Computed properties of Hf4Pt4ZnHg3 (P-1)

This crystal was derived from HfPtZn (Cmcm; itself a constructed crystal) by replacing 75% of the Zn by Hg in an ordered pattern.

How was it computed?
r2SCAN: meta-GGA DFT (our DFT code), gave the structure
PBEsol: plane-wave DFT (our DFT code), relaxed for itself

Computing times, on virtual CPUs of a shared AMD EPYC server
Method | k-points | One run
r2SCAN (our DFT code) | 7×5×5 | 2.7 min on 2 CPUs
r2SCAN (VASP) | 7×5×5 | not given
PBEsol (our DFT code) | 7×5×5 | 1.9 min on 2 CPUs
One run is the wall time to compute the 12-atom cell from scratch, at fixed geometry with those k-points, plus any analysis of its bands, orbitals and charges, which differs between methods.

The density of states is a broadened average over interpolated bands, and can be 20% or more from the value at the Fermi level itself.

Where are the atoms?
Triclinic, P-1 (No. 2), with a = 4.927 Å, b = 7.182 Å, c = 7.184 Å, α = 101.6°, β = 109.1°, γ = 104.9°
Hg 1a (0, 0, 0), 2i (0.030, 0.748, 0.269)
Zn 1g (0, 1/2, 1/2)
Hf 2i (0.622, 0.024, 0.280), 2i (0.391, 0.475, 0.214)
Pt 2i (0.270, 0.204, 0.440), 2i (0.746, 0.308, 0.075)

What does the calculation predict?
Property | r2SCAN | PBEsol
Formation energy (eV/atom) | −0.726 | −0.702
Volume per atom (Å³) | 18.38 | 18.03
Bulk modulus (GPa) | n/a | 169
Density of states within 0.4 eV of E_F (states/eV per atom) | 0.36 | 0.39
Shear modulus (GPa) | n/a | 51
Debye temperature from elasticity (K) | n/a | 224

It has no band gap in r2SCAN.

What is known of its stability?
At 0 K, r2SCAN finds no imaginary vibration at the zone centre. The machine-learned potential MACE-MPA-0 relaxes the crystal into a higher symmetry, or very nearly so.